Relaxed crystal structures

YMn2CP (Cmcm), relaxed in r2SCAN:
{"group": "Cmcm", "cell": {"a": 3.646, "b": 10.94, "c": 7.019}, "sites": [["Y", "4c", 0, 0.4609, 0.25], ["Mn", "8f", 0, 0.1674, 0.0552], ["C", "4a", 0, 0, 0], ["P", "4c", 0, 0.735, 0.25]]}

MnP (P4/nmm), relaxed in r2SCAN:
{"group": "P4/nmm", "origin": 2, "cell": {"a": 4.276, "c": 4.277}, "sites": [["Mn", "2a", 0.75, 0.25, 0], ["P", "2c", 0.25, 0.25, 0.2123]]}

Mn2P (P4/nmm), relaxed in r2SCAN:
{"group": "P4/nmm", "origin": 2, "cell": {"a": 3.576, "c": 5.973}, "sites": [["Mn", "2a", 0.75, 0.25, 0], ["Mn", "2c", 0.25, 0.25, 0.3513], ["P", "2c", 0.25, 0.25, 0.7432]]}

YMn2P2 (I4/mmm), relaxed in r2SCAN:
{"group": "I4/mmm", "cell": {"a": 3.79, "c": 11.208}, "sites": [["Y", "2a", 0, 0, 0], ["Mn", "4d", 0, 0.5, 0.25], ["P", "4e", 0, 0, 0.3736]]}

Mn3CP (I4/mcm), relaxed in r2SCAN:
{"group": "I4/mcm", "cell": {"a": 5.262, "c": 8.18}, "sites": [["Mn", "4a", 0, 0, 0.25], ["Mn", "8h", 0.1675, 0.6675, 0], ["C", "4c", 0, 0, 0], ["P", "4b", 0, 0.5, 0.25]]}

Mn2P (Cmcm), relaxed in r2SCAN:
{"group": "Cmcm", "cell": {"a": 4.345, "b": 6.934, "c": 5.092}, "sites": [["Mn", "4a", 0, 0, 0], ["Mn", "4c", 0, 0.3441, 0.25], ["P", "4c", 0, 0.6813, 0.25]]}

Mn3CP (Cmcm), relaxed in r2SCAN:
{"group": "Cmcm", "cell": {"a": 3.062, "b": 9.901, "c": 7.25}, "sites": [["Mn", "4c", 0, 0.9364, 0.25], ["Mn", "8f", 0, 0.6304, 0.4426], ["C", "4a", 0, 0, 0], ["P", "4c", 0, 0.259, 0.25]]}
